Relaxed structures: I4/m Ti5Te4(110) on F-43m BeTe(110)

5 cells of Ti5Te4(110) on 6 of BeTe(110), with [1-1-5] along [1-1-4]; the film is strained by +4.6% and −3.7% in the plane and −0.1% along its normal. The learned potential PET-MAD placed the film on the substrate, for up to three pairs of terminations. DFT then relaxed up to 6 Å on each side of the interface, with the rest of the substrate held and the rest of the film rigid, and the same atoms of each slab alone.

The interface (60 Be, 100 Te and 50 Ti atoms), relaxed in r2SCAN+rVV10:
210
Lattice="3.9915 11.2897 0 -11.9745 0 0 0 0 48" pbc="T T F"
Te -7.978 1.301 7.442
Te -3.986 1.301 7.442
Te 0.005 1.301 7.442
Te -7.978 6.946 7.442
Te -3.986 6.946 7.442
Te 0.005 6.946 7.442
Be -9.974 2.413 8.083
Be -5.982 2.413 8.083
Be -1.991 2.413 8.083
Be -5.982 8.058 8.083
Be -1.991 8.058 8.083
Be 2.001 8.058 8.083
Be -7.981 0.013 9.523
Be -3.989 0.013 9.523
Be 0.002 0.013 9.523
Be -7.981 5.658 9.523
Be -3.989 5.658 9.523
Be 0.002 5.658 9.523
Te -9.976 4.237 9.606
Te -5.985 4.237 9.606
Te -1.993 4.237 9.606
Te -5.985 9.882 9.606
Te -1.993 9.882 9.606
Te 1.998 9.882 9.606
Te -7.981 1.399 11.57
Te -3.99 1.399 11.57
Te 0.002 1.399 11.57
Be -9.977 2.812 11.596
Be -5.985 2.812 11.596
Be -1.994 2.812 11.596
Te -7.981 7.044 11.57
Te -3.99 7.044 11.57
Te 0.002 7.044 11.57
Be -5.985 8.457 11.596
Be -1.994 8.457 11.596
Be 1.998 8.457 11.596
Be -7.983 0 13.567
Be -3.992 0 13.567
Be 0 0 13.567
Te -9.979 4.234 13.567
Te -5.987 4.234 13.567
Te -1.996 4.234 13.567
Be -7.983 5.645 13.567
Be -3.992 5.645 13.567
Be 0 5.645 13.567
Te -5.987 9.879 13.567
Te -1.996 9.879 13.567
Te 1.996 9.879 13.567
Te -7.983 1.411 15.562
Te -3.992 1.411 15.562
Te 0 1.411 15.562
Be -9.979 2.822 15.562
Be -5.987 2.822 15.562
Be -1.996 2.822 15.562
Te -7.983 7.056 15.562
Te -3.992 7.056 15.562
Te 0 7.056 15.562
Be -5.987 8.467 15.562
Be -1.996 8.467 15.562
Be 1.996 8.467 15.562
Be -7.983 0 17.558
Be -3.992 0 17.558
Be 0 0 17.558
Te -9.979 4.234 17.558
Te -5.987 4.234 17.558
Te -1.996 4.234 17.558
Be -7.983 5.645 17.558
Be -3.992 5.645 17.558
Be 0 5.645 17.558
Te -5.987 9.879 17.558
Te -1.996 9.879 17.558
Te 1.996 9.879 17.558
Te -7.983 1.411 19.554
Te -3.992 1.411 19.554
Te 0 1.411 19.554
Be -9.979 2.822 19.554
Be -5.987 2.822 19.554
Be -1.996 2.822 19.554
Te -7.983 7.056 19.554
Te -3.992 7.056 19.554
Te 0 7.056 19.554
Be -5.987 8.467 19.554
Be -1.996 8.467 19.554
Be 1.996 8.467 19.554
Te -5.976 4.235 21.528
Te -1.986 4.238 21.539
Be -7.971 5.634 21.526
Be -3.98 5.656 21.546
Be -0.008 5.656 21.53
Te 1.996 9.87 21.517
Be -7.983 11.28 21.534
Be -4.017 11.278 21.525
Be -0.003 11.273 21.516
Te -9.985 4.241 21.553
Te -5.998 9.856 21.571
Te -2.012 9.876 21.571
Te -8.021 1.44 23.493
Te -3.974 1.448 23.469
Te -0.001 1.402 23.541
Be -6.009 2.81 23.51
Te -7.967 7.041 23.532
Te -0.021 7.104 23.521
Be 2.03 8.451 23.495
Be -10.03 2.842 23.57
Be -1.993 2.845 23.552
Te -3.985 7.077 23.574
Be -5.972 8.48 23.626
Be -1.995 8.517 23.633
Be -0.129 5.305 25.04
Be 0.137 10.994 25.04
Be -8.053 5.239 25.081
Be -4.085 5.249 25.094
Be -3.951 11.006 25.1
Be -7.885 10.946 25.171
Te 2.093 9.738 25.519
Te -6.069 4.043 25.575
Te -2.082 4.11 25.634
Te -10.128 4.177 25.639
Te -5.877 9.771 25.734
Te -1.899 9.981 25.675
Te 0.283 1.139 28.582
Te -8.385 3.389 28.74
Te -5.255 5.676 28.691
Te -2.162 7.801 28.667
Te 1.062 10.196 28.756
Ti 0.855 3.82 29.013
Ti -4.856 8.377 29.029
Ti -1.645 10.52 28.985
Ti -2.383 1.57 29.245
Ti -7.944 6.083 29.294
Te -4.305 11.057 29.338
Te -5.114 1.989 29.375
Te -1.887 4.271 29.439
Te 1.29 6.532 29.363
Te -7.544 8.798 29.436
Ti -9.71 1.709 30.599
Ti -0.183 8.483 30.592
Ti 3.06 10.834 30.618
Ti -6.459 4.014 30.651
Ti -3.289 6.224 30.689
Ti -3.912 0.061 31.107
Ti -0.459 2.456 31.073
Ti -9.467 4.572 31.095
Ti -6.048 6.977 31.104
Ti -2.986 9.166 31.052
Ti -6.628 0.708 31.422
Ti -3.415 2.971 31.434
Ti -0.198 5.285 31.438
Ti -5.765 9.793 31.407
Ti -9.008 7.466 31.458
Te -11.203 0.475 32.641
Te -8.011 2.73 32.636
Te 1.556 9.503 32.615
Te -4.814 4.979 32.678
Te -1.621 7.267 32.665
Ti -1.937 0.919 33.268
Ti -10.719 3.177 33.268
Ti -7.525 5.435 33.268
Ti -4.332 7.693 33.268
Ti -1.139 9.951 33.268
Te -4.68 1.399 33.449
Te -1.487 3.657 33.449
Te 1.706 5.915 33.449
Te -7.075 8.173 33.449
Te -3.882 10.431 33.449
Te -1.295 0.003 35.805
Te -10.077 2.261 35.805
Te -6.883 4.519 35.805
Te -3.69 6.777 35.805
Te -0.497 9.035 35.805
Ti -4.036 0.487 35.986
Ti -0.843 2.745 35.986
Ti -9.624 5.003 35.986
Ti -6.431 7.261 35.986
Ti -3.238 9.519 35.986
Te -6.757 0.945 36.593
Te -3.564 3.203 36.593
Te -0.371 5.461 36.593
Te -9.152 7.719 36.593
Te -5.959 9.977 36.593
Ti -11.364 0.696 37.814
Ti -8.171 2.954 37.814
Ti -4.978 5.212 37.814
Ti -1.785 7.47 37.814
Ti 1.409 9.728 37.814
Ti -2.209 1.294 38.156
Ti 0.985 3.552 38.156
Ti -7.797 5.81 38.156
Ti -4.604 8.068 38.156
Ti -1.41 10.326 38.156
Ti -5.036 1.9 38.62
Ti -1.842 4.158 38.62
Ti 1.351 6.416 38.62
Ti -7.43 8.674 38.62
Ti -4.237 10.932 38.62
Te -9.644 1.644 39.857
Te -6.451 3.902 39.857
Te -3.257 6.16 39.857
Te -0.064 8.418 39.857
Te 3.129 10.675 39.857
Ti -0.402 2.121 40.131
Ti -9.183 4.379 40.131
Ti -5.99 6.637 40.131
Ti -2.797 8.895 40.131
Ti 0.396 11.153 40.131
Te -6.287 0.28 40.624
Te -3.094 2.537 40.624
Te 0.099 4.795 40.624
Te -8.682 7.053 40.624
Te -5.489 9.311 40.624

The strained slab of I4/m Ti5Te4(110) alone (40 Te and 50 Ti atoms), relaxed in r2SCAN+rVV10:
90
Lattice="3.9915 11.2897 0 -11.9745 0 0 0 0 25.6" pbc="T T F"
Te 0.293 1.147 6.81
Te -8.489 3.406 6.809
Te -5.295 5.664 6.811
Te -2.102 7.922 6.809
Te 1.091 10.18 6.81
Ti -2.397 1.565 7.349
Ti 0.794 3.823 7.339
Ti -4.793 8.339 7.343
Ti -1.599 10.598 7.344
Ti -7.984 6.081 7.351
Te -5.116 2.023 7.56
Te -1.923 4.281 7.557
Te 1.271 6.539 7.557
Te -7.511 8.797 7.56
Te -4.317 11.055 7.556
Ti -9.705 1.742 8.788
Ti -6.516 4.003 8.787
Ti -3.319 6.26 8.788
Ti -0.127 8.517 8.787
Ti 3.065 10.777 8.788
Ti -3.781 0.131 9.264
Ti -0.579 2.396 9.262
Ti -9.375 4.643 9.263
Ti -6.167 6.911 9.264
Ti -2.981 9.165 9.262
Ti -6.607 0.739 9.604
Ti -3.41 2.998 9.605
Ti -0.219 5.258 9.603
Ti -9 7.512 9.605
Ti -5.805 9.774 9.604
Te -11.208 0.481 10.81
Te -8.015 2.739 10.811
Te -4.822 4.997 10.81
Te -1.629 7.255 10.811
Te 1.565 9.512 10.81
Ti -1.94 0.926 11.439
Ti -10.722 3.184 11.439
Ti -7.528 5.442 11.439
Ti -4.335 7.699 11.439
Ti -1.142 9.957 11.439
Te -4.683 1.405 11.62
Te -1.49 3.663 11.62
Te 1.703 5.921 11.62
Te -7.078 8.179 11.62
Te -3.885 10.437 11.62
Te -1.298 0.009 13.977
Te -10.08 2.268 13.977
Te -6.886 4.525 13.977
Te -3.693 6.783 13.977
Te -0.5 9.041 13.977
Ti -4.039 0.493 14.158
Ti -0.846 2.751 14.158
Ti -9.627 5.009 14.158
Ti -6.434 7.267 14.158
Ti -3.241 9.525 14.158
Te -6.76 0.951 14.764
Te -3.567 3.209 14.764
Te -0.373 5.467 14.764
Te -9.155 7.725 14.764
Te -5.962 9.983 14.764
Ti -11.367 0.703 15.986
Ti -8.174 2.961 15.986
Ti -4.981 5.218 15.986
Ti -1.787 7.476 15.986
Ti 1.406 9.734 15.986
Ti -2.212 1.301 16.328
Ti 0.982 3.559 16.328
Ti -7.8 5.817 16.328
Ti -4.606 8.075 16.328
Ti -1.413 10.332 16.328
Ti -5.038 1.906 16.792
Ti -1.845 4.164 16.792
Ti 1.348 6.422 16.792
Ti -7.433 8.68 16.792
Ti -4.24 10.938 16.792
Te -9.647 1.65 18.029
Te -6.453 3.908 18.029
Te -3.26 6.166 18.029
Te -0.067 8.424 18.029
Te 3.126 10.682 18.029
Ti -0.405 2.127 18.302
Ti -9.186 4.385 18.302
Ti -5.993 6.643 18.302
Ti -2.8 8.901 18.302
Ti 0.393 11.159 18.302
Te -6.29 0.286 18.796
Te -3.097 2.544 18.796
Te 0.097 4.802 18.796
Te -8.685 7.06 18.796
Te -5.492 9.318 18.796
